Relaxed structures: R-3m NaInSe2(11-20) on Fm-3m ThO2(111)

2 cells of NaInSe2(11-20) on 7 of ThO2(111), with [1-100] along [1-21]; the film is strained by +4.0% and −4.3% in the plane and +0.4% along its normal. The learned potential PET-MAD placed the film on the substrate, for up to three pairs of terminations. DFT then relaxed up to 6 Å on each side of the interface, with the rest of the substrate held and the rest of the film rigid, and the same atoms of each slab alone.

The interface (24 In, 24 Na, 84 O, 48 Se and 42 Th atoms), relaxed in r2SCAN+rVV10:
222
Lattice="0 6.8458 0 -13.8336 -3.4229 0 0 0 56" pbc="T T F"
O -11.862 0.001 6.862
O -7.909 0.001 6.862
O -3.957 0.001 6.862
O -0.005 0.001 6.862
O -9.886 3.424 6.862
O -5.933 3.424 6.862
O -1.981 3.424 6.862
Th -11.86 -2.283 7.597
Th -9.884 1.14 7.597
Th -5.931 1.14 7.597
Th -1.979 1.14 7.597
Th -7.908 4.563 7.597
Th -3.955 4.563 7.597
Th -0.003 4.563 7.597
O -9.882 -1.138 8.438
O -5.93 -1.138 8.438
O -11.858 2.284 8.438
O -7.906 2.284 8.438
O -3.954 2.284 8.438
O -0.001 2.284 8.438
O -1.977 5.707 8.438
O -11.857 -2.282 9.948
O -9.881 1.14 9.948
O -5.928 1.14 9.948
O -1.976 1.141 9.948
O -7.905 4.563 9.948
O -3.952 4.563 9.948
O 0 4.563 9.948
Th -9.883 -1.141 10.766
Th -5.931 -1.141 10.766
Th -11.86 2.282 10.766
Th -7.907 2.282 10.766
Th -3.955 2.282 10.766
Th -0.002 2.282 10.766
Th -1.978 5.705 10.766
O -11.857 0 11.583
O -7.905 0 11.583
O -3.952 0 11.583
O 0 0 11.583
O -9.881 3.423 11.583
O -5.929 3.423 11.583
O -1.976 3.423 11.583
O -9.881 -1.141 13.197
O -5.929 -1.141 13.197
O -11.857 2.282 13.197
O -7.905 2.282 13.197
O -3.952 2.282 13.197
O 0 2.282 13.197
O -1.976 5.705 13.197
Th -11.857 0 14.003
Th -7.905 0 14.003
Th -3.952 0 14.003
Th 0 0 14.003
Th -9.881 3.423 14.003
Th -5.929 3.423 14.003
Th -1.976 3.423 14.003
O -11.857 -2.282 14.81
O -9.881 1.141 14.81
O -5.929 1.141 14.81
O -1.976 1.141 14.81
O -7.905 4.564 14.81
O -3.952 4.564 14.81
O 0 4.564 14.81
O -11.857 0 16.424
O -7.905 0 16.424
O -3.952 0 16.424
O 0 0 16.424
O -9.881 3.423 16.424
O -5.929 3.423 16.424
O -1.976 3.423 16.424
Th -11.857 -2.282 17.23
Th -9.881 1.141 17.23
Th -5.929 1.141 17.23
Th -1.976 1.141 17.23
Th -7.905 4.564 17.23
Th -3.952 4.564 17.23
Th 0 4.564 17.23
O -9.881 -1.141 18.037
O -5.929 -1.141 18.037
O -11.857 2.282 18.037
O -7.905 2.282 18.037
O -3.952 2.282 18.037
O 0 2.282 18.037
O -1.976 5.705 18.037
O -0.008 4.555 19.646
O -11.859 -2.28 19.655
O -9.876 1.144 19.658
O -5.933 1.136 19.657
O -1.975 1.131 19.654
O -7.906 4.569 19.653
O -3.948 4.564 19.664
Th -7.895 2.299 20.448
Th -13.812 -1.158 20.463
Th -5.916 -1.155 20.473
Th -9.902 -1.127 20.455
Th -11.87 2.269 20.46
Th -3.967 2.271 20.461
Th -1.977 5.71 20.455
O -11.87 0.03 21.262
O -7.912 -0.028 21.294
O -3.955 0.025 21.293
O -5.925 3.425 21.279
O -1.957 3.385 21.281
O -9.89 3.453 21.273
O -0.005 6.803 21.28
O -13.713 -1.23 22.84
O -7.907 2.299 22.78
O -2.028 5.673 22.823
O -5.846 -1.181 22.863
O -10.018 -1.093 22.882
O -11.814 2.281 22.874
O -3.986 2.318 22.862
Th -7.904 0.024 23.614
Th -9.86 3.434 23.612
Th -1.966 3.381 23.584
Th -11.882 0.031 23.72
Th -3.948 0.011 23.697
Th -5.938 3.423 23.71
Th -0.047 6.781 23.688
O -0.015 4.468 24.227
O -7.959 4.602 24.193
O -6.023 1.115 24.337
O -1.953 1.146 24.287
O -9.704 1.309 24.527
O -3.855 4.577 24.595
O -11.964 -2.428 24.762
Na -2.96 4.247 26.732
Na -9.218 1.846 26.836
In -12.528 -2.314 26.94
Se -11.258 -0.081 26.882
Se -4.102 1.401 26.924
Se -6.948 4.122 26.889
Se -0.483 6.056 26.909
In -5.689 -0.526 27.465
In -12.788 1.222 28.712
Na -9.247 -1.406 28.753
Se -11.037 3.282 28.786
Na -2.241 0.365 28.893
Se -0.437 2.474 28.863
In -5.663 2.847 28.866
Se -7.423 0.759 28.954
Se -4.084 5.046 29.164
In -12.711 -2.171 30.848
Se -11.152 -0.037 30.883
Se -4.26 1.652 30.913
Na -2.189 3.685 30.949
Se -7.304 4.102 30.886
Se -0.339 5.87 30.885
In -5.804 -0.548 31.035
Na -9.303 2.082 30.969
Na -9.23 -1.373 32.901
Na -2.313 0.339 32.901
Se -7.31 0.687 32.903
In -12.69 1.193 32.902
Se -0.393 2.399 32.903
In -5.773 2.905 32.902
Se -11.152 3.412 32.901
Se -4.235 5.123 32.901
In -12.69 -2.23 34.899
In -5.773 -0.518 34.899
Se -11.152 -0.011 34.898
Se -4.235 1.7 34.898
Na -9.23 2.05 34.898
Na -2.313 3.762 34.898
Se -7.31 4.11 34.9
Se -0.393 5.822 34.9
Na -9.23 -1.373 36.895
Na -2.313 0.339 36.895
Se -7.31 0.687 36.897
In -12.69 1.193 36.896
Se -0.393 2.399 36.897
In -5.773 2.905 36.896
Se -11.152 3.412 36.894
Se -4.235 5.123 36.894
In -12.69 -2.23 38.893
In -5.773 -0.518 38.893
Se -11.152 -0.011 38.891
Se -4.235 1.7 38.891
Na -9.23 2.05 38.892
Na -2.313 3.762 38.892
Se -7.31 4.11 38.894
Se -0.393 5.822 38.894
Na -9.23 -1.373 40.889
Na -2.313 0.339 40.889
Se -7.31 0.687 40.891
In -12.69 1.193 40.89
Se -0.393 2.399 40.891
In -5.773 2.905 40.89
Se -11.152 3.412 40.888
Se -4.235 5.123 40.888
In -12.69 -2.23 42.887
In -5.773 -0.518 42.887
Se -11.152 -0.011 42.886
Se -4.235 1.7 42.886
Na -9.23 2.05 42.886
Na -2.313 3.762 42.886
Se -7.31 4.11 42.888
Se -0.393 5.822 42.888
Na -9.233 -1.372 44.762
Na -2.316 0.339 44.762
In -12.69 1.196 44.789
In -5.773 2.907 44.789
Se -7.269 0.73 44.928
Se -0.352 2.442 44.928
Se -11.194 3.371 44.924
Se -4.277 5.082 44.924
Se -11.021 -0.135 46.814
Se -4.104 1.576 46.814
Se -7.446 4.242 46.816
Se -0.529 5.953 46.816
In -12.694 -2.223 47.139
In -5.777 -0.511 47.139
Na -9.23 2.052 47.119
Na -2.313 3.763 47.119
In -12.694 1.199 48.401
In -5.777 2.91 48.401
Na -9.238 -1.369 48.791
Na -2.321 0.343 48.791
Se -7.2 0.872 49.022
Se -0.283 2.583 49.022
Se -11.27 3.234 49.017
Se -4.353 4.946 49.017

The strained slab of R-3m NaInSe2(11-20) alone (24 In, 24 Na and 48 Se atoms), relaxed in r2SCAN+rVV10:
96
Lattice="0 6.8458 0 -13.8336 -3.4229 0 0 0 35.84" pbc="T T F"
Se -11.309 -0.28 6.796
Se -4.391 1.426 6.797
Se -7.237 4.197 6.791
Se -0.318 5.913 6.793
Na -9.284 1.968 7.025
Na -2.367 3.686 7.022
In -12.737 -2.313 7.414
In -5.82 -0.607 7.414
Na -9.265 -1.47 8.675
Na -2.351 0.243 8.683
In -12.732 1.107 8.682
In -5.814 2.817 8.68
Se -7.493 0.728 8.998
Se -0.577 2.441 8.997
Se -11.066 3.201 9.006
Se -4.148 4.911 9.006
Se -11.244 -0.134 10.895
Se -4.328 1.576 10.893
Se -7.317 4.066 10.892
Se -0.4 5.781 10.889
In -12.74 -2.311 11.025
In -5.824 -0.602 11.024
Na -9.277 1.965 11.054
Na -2.36 3.674 11.051
Na -9.279 -1.457 12.928
Na -2.362 0.254 12.928
Se -7.359 0.603 12.931
In -12.738 1.109 12.93
Se -0.442 2.314 12.931
In -5.822 2.82 12.93
Se -11.201 3.327 12.928
Se -4.284 5.039 12.928
In -12.738 -2.314 14.927
In -5.822 -0.603 14.927
Se -11.201 -0.096 14.925
Se -4.284 1.616 14.925
Na -9.279 1.966 14.926
Na -2.362 3.677 14.926
Se -7.359 4.026 14.928
Se -0.442 5.737 14.928
Na -9.279 -1.457 16.922
Na -2.362 0.254 16.922
Se -7.359 0.603 16.925
In -12.738 1.109 16.924
Se -0.442 2.314 16.925
In -5.822 2.82 16.924
Se -11.201 3.327 16.922
Se -4.284 5.039 16.922
In -12.738 -2.314 18.921
In -5.822 -0.603 18.921
Se -11.201 -0.096 18.919
Se -4.284 1.616 18.919
Na -9.279 1.966 18.919
Na -2.362 3.677 18.919
Se -7.359 4.026 18.922
Se -0.442 5.737 18.922
Na -9.279 -1.457 20.916
Na -2.362 0.254 20.916
Se -7.359 0.603 20.919
In -12.738 1.109 20.918
Se -0.442 2.314 20.919
In -5.822 2.82 20.918
Se -11.201 3.327 20.916
Se -4.284 5.039 20.916
In -12.738 -2.314 22.915
In -5.822 -0.603 22.915
Se -11.201 -0.096 22.913
Se -4.284 1.616 22.913
Na -9.279 1.966 22.913
Na -2.362 3.677 22.913
Se -7.359 4.026 22.916
Se -0.442 5.737 22.916
Na -9.281 -1.456 24.79
Na -2.365 0.255 24.79
In -12.738 1.112 24.817
In -5.822 2.823 24.817
Se -7.318 0.646 24.956
Se -0.401 2.358 24.956
Se -11.242 3.286 24.951
Se -4.326 4.998 24.951
Se -11.07 -0.219 26.842
Se -4.153 1.492 26.842
Se -7.495 4.158 26.843
Se -0.578 5.869 26.843
Na -9.279 1.967 27.147
Na -2.362 3.679 27.147
In -12.742 -2.307 27.167
In -5.826 -0.596 27.167
In -12.742 1.114 28.429
In -5.825 2.826 28.429
Na -9.287 -1.453 28.819
Na -2.37 0.258 28.819
Se -7.249 0.788 29.049
Se -0.332 2.499 29.049
Se -11.319 3.15 29.045
Se -4.402 4.861 29.045
